Relaxed point defects in Cd3ZnTe4 (P-43m)

Each is one defect in a periodic cell, named by the atoms that it adds and removes. Nearby atoms may have rearranged, and its site needn't be the most stable one. Unless it was free, the lattice is the bulk crystal's, which may come from another functional.

Sb in place of one Te atom (Cd18SbTe23Zn6, charge +1), relaxed in r2SCAN+rVV10:
48
Lattice="6.4064 -6.4064 6.4064 6.4064 -6.4064 -6.4064 6.4064 12.8129 0" pbc="T T T"
Te 11.294 4.882 -4.886
Te 8.066 1.466 -4.809
Sb 8.551 -4.264 -4.566
Te 10.619 -2.195 -4.578
Cd 12.817 3.212 -3.201
Cd 9.654 6.478 -3.24
Cd 9.671 -6.282 -3.061
Cd 6.531 -3.131 -3.076
Cd 12.704 -3.299 -3.014
Cd 9.535 -0.111 -3.011
Te 4.988 1.472 -1.662
Te 7.933 -7.912 -1.563
Te 1.602 -1.556 -1.588
Te 11.299 1.513 -1.564
Te 8.008 4.842 -1.615
Te 4.909 -4.852 -1.545
Te 14.321 -1.536 -1.549
Te 7.846 -1.456 -1.258
Te 11.348 -4.962 -1.246
Cd 2.99 3.009 -0.636
Zn 6.763 6.756 -0.437
Cd 9.585 -9.571 -0.012
Zn 6.404 -6.405 -0.017
Cd 3.257 -3.202 0.018
Cd 15.974 -3.197 0.014
Zn 12.829 0.012 -0.012
Cd 9.637 3.177 -0.014
Cd 9.602 -3.199 0.05
Zn 12.893 -6.498 0.18
Zn 6.326 0.093 0.182
Te 7.925 -4.9 1.539
Te 11.303 -1.502 1.522
Te 14.358 1.538 1.502
Te 11.279 4.873 1.497
Te 7.934 7.942 1.527
Te 11.317 -8.056 1.578
Te 4.772 -1.476 1.597
Te 7.89 1.677 1.579
Cd 9.659 -6.419 3.104
Cd 6.388 -3.182 3.099
Cd 12.858 -3.202 3.09
Cd 9.599 0.05 3.087
Cd 12.827 3.217 3.136
Cd 9.593 6.349 3.16
Te 7.854 -1.416 4.726
Te 4.823 -4.823 4.796
Te 11.234 1.583 4.815
Zn 12.484 6.084 5.977

Sb in place of one Te atom (Cd18SbTe23Zn6, charge +3), relaxed in r2SCAN+rVV10:
48
Lattice="6.4064 -6.4064 6.4064 6.4064 -6.4064 -6.4064 6.4064 12.8129 0" pbc="T T T"
Sb 7.231 -4.289 -5.98
Te 7.992 1.503 -4.817
Te 11.256 4.835 -4.78
Te 11.445 -1.404 -4.681
Cd 6.267 -3.16 -3.511
Cd 12.801 3.11 -3.195
Cd 6.495 3.182 -3.169
Cd 9.588 0.011 -3.087
Cd 9.588 6.439 -3.14
Cd 9.945 -6.671 -2.825
Te 7.874 -1.664 -1.67
Te 4.954 -4.826 -1.639
Te 14.236 4.932 -1.589
Te 7.992 11.122 -1.617
Te 14.415 -1.547 -1.477
Te 4.965 1.466 -1.514
Te 11.294 1.52 -1.475
Te 7.978 4.859 -1.484
Te 11.377 -4.808 -1.442
Te 11.273 -11.182 -1.246
Cd 3.872 3.602 -0.269
Zn 6.378 -6.318 -0.012
Cd 3.322 -3.243 -0.037
Cd 9.544 -3.177 -0.034
Zn 6.541 -0.091 -0.03
Zn 12.816 -0.036 -0.006
Cd 9.646 3.207 0.043
Cd 16.021 -3.239 0.05
Cd 15.796 3.379 0.137
Zn 6.558 6.419 0.074
Zn 12.699 -6.357 0.243
Te 7.87 -4.79 1.532
Te 11.342 -1.654 1.5
Te 4.865 -1.471 1.506
Te 14.334 1.46 1.532
Te 11.372 4.866 1.543
Te 10.989 -7.718 1.646
Te 7.972 1.47 1.553
Te 8.056 8.01 1.558
Cd 9.97 0.206 2.963
Cd 9.51 6.193 3.057
Cd 6.297 -3.22 3.157
Cd 12.785 3.065 3.185
Cd 6.53 3.17 3.241
Cd 9.404 -6.182 3.354
Te 11.309 1.481 4.99
Te 7.741 -1.875 5.327
Zn 12.586 5.867 6.111

Sb in place of one Te atom (Cd18SbTe23Zn6, charge +2, atomic moments summing to 0.5 μB), relaxed in r2SCAN+rVV10:
48
Lattice="6.4064 -6.4064 6.4064 6.4064 -6.4064 -6.4064 6.4064 12.8129 0" pbc="T T T"
Te 11.26 4.863 -4.872
Te 8 1.497 -4.83
Te 10.678 -2.128 -4.48
Sb 8.673 -4.147 -4.374
Cd 12.827 3.214 -3.226
Cd 9.62 6.464 -3.243
Cd 9.783 -6.397 -3.106
Cd 6.425 -3.032 -3.117
Cd 12.827 -3.334 -3.012
Cd 9.494 0.027 -3.006
Te 7.946 -7.894 -1.611
Te 4.924 -4.857 -1.597
Te 1.581 -1.569 -1.566
Te 4.959 1.433 -1.621
Te 11.321 1.536 -1.557
Te 7.995 4.829 -1.593
Te 14.332 -1.507 -1.548
Te 11.339 -4.939 -1.295
Te 7.876 -1.461 -1.302
Cd 3.28 3.287 -0.596
Zn 6.769 6.767 -0.44
Zn 6.416 -6.402 -0.061
Cd 3.254 -3.24 -0.018
Cd 15.959 -3.19 0.008
Zn 12.815 0.006 0.002
Cd 9.661 3.192 -0.003
Cd 15.941 3.218 -0.033
Cd 9.611 -3.194 0.055
Zn 12.841 -6.477 0.179
Zn 6.359 0.058 0.178
Te 11.236 -8.014 1.545
Te 7.927 -4.896 1.503
Te 11.288 -1.513 1.535
Te 14.332 1.538 1.511
Te 11.306 4.89 1.484
Te 7.945 7.942 1.521
Te 4.833 -1.551 1.555
Te 7.93 1.627 1.563
Cd 9.587 -6.411 3.129
Cd 6.403 -3.246 3.127
Cd 12.825 -3.196 3.13
Cd 9.593 0.013 3.129
Cd 12.804 3.213 3.147
Cd 9.61 6.352 3.142
Te 7.82 -1.456 4.782
Te 11.216 1.573 4.829
Te 11.223 7.977 4.819
Zn 12.431 6.032 5.976

Sb in place of one Te atom (Cd36SbTe47Zn12, charge -1), relaxed in r2SCAN+rVV10:
96
Lattice="6.4064 12.8129 6.4064 6.4064 6.4064 -12.8129 -6.4064 12.8129 -6.4064" pbc="T T T"
Zn 0.046 19.262 -19.168
Sb 1.515 20.75 -17.7
Cd 3.131 19.291 -16.084
Cd -0.003 16.039 -16.019
Te 4.874 14.339 -14.342
Te 1.542 17.683 -14.344
Cd 3.231 9.606 -12.818
Zn 6.401 12.786 -12.814
Cd 3.192 16.01 -12.823
Zn -0.01 19.206 -12.831
Zn 6.39 19.224 -12.825
Cd 3.198 22.42 -12.843
Te 4.866 11.284 -11.266
Te 1.525 14.335 -11.295
Te -1.539 17.684 -11.281
Te 4.869 17.681 -11.285
Te 1.526 20.75 -11.293
Te 4.864 24.086 -11.285
Cd 6.466 9.544 -9.669
Cd 3.226 6.409 -9.613
Cd -3.207 12.816 -9.589
Cd 3.194 12.812 -9.62
Cd -0.005 16.002 -9.621
Cd 6.4 16.006 -9.617
Cd 3.197 19.223 -9.62
Cd 6.405 22.422 -9.613
Cd 3.204 25.632 -9.613
Te 1.533 17.683 -7.954
Te 7.934 17.676 -7.95
Te 4.866 7.947 -7.93
Te 1.527 11.281 -7.942
Te 7.914 11.279 -7.942
Te 4.87 14.337 -7.936
Te -1.528 14.355 -7.946
Te 4.875 20.745 -7.942
Te 1.53 24.088 -7.949
Te 7.942 24.083 -7.945
Te 4.878 27.155 -7.942
Cd -3.208 9.635 -6.412
Cd 3.189 9.598 -6.413
Zn -0.027 12.803 -6.412
Zn 6.404 12.793 -6.405
Cd -3.276 15.949 -6.352
Cd 3.194 16.008 -6.413
Cd 9.603 16.003 -6.406
Zn -0.006 19.2 -6.406
Zn 6.409 19.207 -6.407
Cd 3.202 22.42 -6.409
Zn 6.403 25.607 -6.411
Te 1.514 7.933 -4.883
Te -1.537 11.278 -4.862
Te 4.856 11.275 -4.871
Te 1.516 14.345 -4.881
Te 7.924 14.337 -4.874
Te -1.542 17.681 -4.902
Te 4.863 17.681 -4.876
Te 11.262 17.672 -4.892
Te 1.53 20.743 -4.89
Te 7.94 20.749 -4.881
Te 4.863 24.089 -4.872
Cd -0.005 3.199 -3.181
Cd -3.207 6.415 -3.208
Cd 3.189 6.408 -3.214
Cd -0.014 9.604 -3.213
Cd 6.4 9.601 -3.21
Cd 3.188 12.816 -3.209
Cd -0.034 16.014 -3.211
Cd 6.405 16.015 -3.203
Cd -3.207 19.191 -3.209
Cd 3.198 19.225 -3.204
Cd 0.002 22.412 -3.209
Cd 6.408 22.419 -3.206
Te 1.54 4.881 -1.543
Te 4.874 7.932 -1.537
Te 1.523 11.275 -1.536
Te -1.54 14.325 -1.54
Te 4.869 14.339 -1.535
Te 1.525 17.679 -1.545
Te 7.939 17.687 -1.542
Te -1.542 20.739 -1.543
Te 4.868 20.751 -1.533
Te 1.513 24.083 -1.549
Cd 3.194 9.601 -0.008
Zn 6.402 12.801 0.001
Cd 3.196 16.016 -0.005
Cd 9.607 16.012 -0.002
Zn -0.005 19.212 -0.005
Zn 6.396 19.206 -0.007
Te 1.53 7.928 1.53
Te 4.862 11.269 1.527
Te 1.52 14.343 1.52
Te 7.932 14.341 1.531
Te 4.867 17.677 1.532
Te 1.525 20.756 1.524
Cd 3.195 12.825 3.194
Te 4.865 14.321 4.864

Sb in place of one Te atom (Cd36SbTe47Zn12, atomic moments summing to 0.6 μB), relaxed in r2SCAN+rVV10:
96
Lattice="6.4064 12.8129 6.4064 6.4064 6.4064 -12.8129 -6.4064 12.8129 -6.4064" pbc="T T T"
Cd 0.003 16.044 -16.031
Te 1.564 17.687 -14.368
Zn 0.026 19.214 -12.857
Cd 3.204 16.018 -12.828
Cd 3.222 22.412 -12.849
Te 4.858 11.308 -11.308
Te 1.513 14.356 -11.286
Te -1.52 17.689 -11.303
Te 4.88 17.683 -11.297
Te 1.538 20.752 -11.307
Te 4.871 24.089 -11.297
Cd 6.495 9.669 -9.723
Cd 3.229 6.421 -9.627
Cd -3.208 12.82 -9.6
Cd 3.198 12.848 -9.621
Cd -0.029 16.015 -9.594
Cd 6.415 16.014 -9.634
Cd 3.211 19.229 -9.634
Cd 0.014 22.417 -9.627
Cd 6.407 22.425 -9.626
Cd 3.211 25.636 -9.627
Te 4.945 7.96 -8.009
Te 1.548 11.277 -7.96
Te 1.545 17.679 -7.959
Te 7.949 17.679 -7.966
Te 4.886 20.745 -7.951
Te 1.548 24.085 -7.959
Te 7.944 24.094 -7.957
Te 4.881 27.166 -7.958
Te 7.949 11.289 -7.947
Te -1.57 14.356 -7.886
Te 4.884 14.35 -7.949
Cd 3.242 9.599 -6.452
Cd -3.195 9.619 -6.414
Zn -6.37 12.831 -6.382
Zn 0.003 12.784 -6.411
Zn 6.406 12.803 -6.42
Cd 3.21 16.014 -6.406
Cd 9.605 16.004 -6.424
Zn 0.033 19.223 -6.425
Zn 6.423 19.203 -6.427
Cd 3.228 22.431 -6.415
Cd 9.625 22.414 -6.432
Zn 6.406 25.626 -6.431
Cd 3.205 28.824 -6.413
Cd -3.241 16.071 -6.315
Te 1.58 7.922 -4.907
Te -1.499 11.245 -4.869
Te 4.877 11.271 -4.886
Sb -4.871 14.303 -4.893
Te 1.53 14.345 -4.887
Te 7.933 14.34 -4.891
Te -1.496 17.714 -4.861
Te 4.882 17.688 -4.884
Te 11.265 17.676 -4.902
Te 7.947 20.75 -4.895
Te 1.557 20.753 -4.89
Te 4.882 24.108 -4.872
Cd -3.207 12.857 -3.281
Cd -3.202 6.427 -3.213
Cd 3.236 6.407 -3.209
Cd 0.048 9.586 -3.221
Cd 3.213 12.831 -3.219
Cd 0.003 16.007 -3.189
Cd 6.414 16.017 -3.211
Cd -3.191 19.234 -3.201
Cd 3.221 19.23 -3.205
Cd 0.003 22.403 -3.221
Cd 6.414 22.414 -3.218
Te 1.547 4.878 -1.552
Te 7.961 17.691 -1.554
Te 1.526 24.072 -1.554
Te -1.519 7.948 -1.547
Te 4.895 7.937 -1.538
Te 1.562 11.271 -1.55
Te -1.52 14.313 -1.543
Te 4.89 14.339 -1.536
Te 1.549 17.687 -1.544
Te -1.517 20.745 -1.532
Te 4.893 20.749 -1.531
Zn 0.007 6.403 -0.03
Cd 3.217 9.602 -0.003
Zn 0.015 12.797 -0.026
Zn 6.419 12.786 -0.008
Cd 3.222 16.022 -0.005
Zn 0.016 19.207 0
Zn 6.422 19.196 -0.005
Te 1.54 7.927 1.516
Te 4.878 11.273 1.527
Te 7.938 14.341 1.523
Te 1.526 14.352 1.503
Te 4.885 17.688 1.538
Te 1.532 20.761 1.523
Cd 3.193 12.83 3.174
Cd 6.401 16 3.215
Te 4.87 14.318 4.86

One Cd vacancy (Cd23Te32Zn8), relaxed in r2SCAN+rVV10:
63
Lattice="12.8129 0 0 0 12.8129 0 12.8129 12.8129 12.8129" pbc="T T T"
Zn 6.412 0.022 0.022
Zn 6.4 6.385 0.022
Cd 3.199 9.608 0.016
Cd 9.614 9.611 0.016
Zn 0.067 0.068 0.068
Cd 3.107 3.133 0.086
Cd 9.706 3.273 0.086
Zn 12.746 6.339 0.068
Te 7.976 1.543 1.543
Te 4.837 4.864 1.543
Te 7.957 7.915 1.549
Te 14.344 7.925 1.535
Te 4.856 11.304 1.549
Te 11.281 11.295 1.535
Te 14.151 1.688 1.688
Te 11.475 4.718 1.688
Cd 9.706 6.32 3.133
Cd 15.92 12.899 3.133
Cd 6.406 3.203 3.203
Cd 6.406 9.61 3.203
Cd 12.813 9.61 3.203
Cd 15.92 6.32 3.273
Cd 9.706 12.899 3.273
Te 14.151 4.718 4.718
Te 11.475 14.501 4.718
Te 7.976 4.864 4.864
Te 4.856 7.915 4.857
Te 11.281 7.925 4.871
Te 7.957 11.304 4.857
Te 14.344 11.295 4.871
Te 17.65 14.356 4.864
Zn 12.88 6.339 6.339
Zn 12.746 12.881 6.339
Cd 9.706 15.946 6.32
Cd 15.92 16.086 6.32
Zn 6.412 6.385 6.385
Cd 9.614 9.608 6.391
Cd 16.011 9.611 6.391
Zn 6.4 12.835 6.385
Te 7.936 7.934 7.934
Te 14.348 7.928 7.928
Te 11.278 11.291 7.928
Te 17.69 11.285 7.934
Te 14.344 14.348 7.925
Te 7.957 14.362 7.915
Te 11.281 17.684 7.925
Te 17.669 17.67 7.915
Cd 12.813 9.61 9.61
Cd 19.219 9.61 9.61
Cd 9.614 12.829 9.611
Cd 16.011 12.829 9.608
Cd 12.813 16.016 9.61
Cd 19.219 16.016 9.61
Cd 9.614 19.203 9.608
Cd 16.011 19.203 9.611
Te 14.348 11.291 11.291
Te 20.749 11.285 11.285
Te 24.094 14.348 11.295
Te 17.669 14.362 11.304
Te 14.344 17.684 11.295
Te 20.77 17.67 11.304
Te 17.69 20.747 11.285
Te 24.091 20.741 11.291
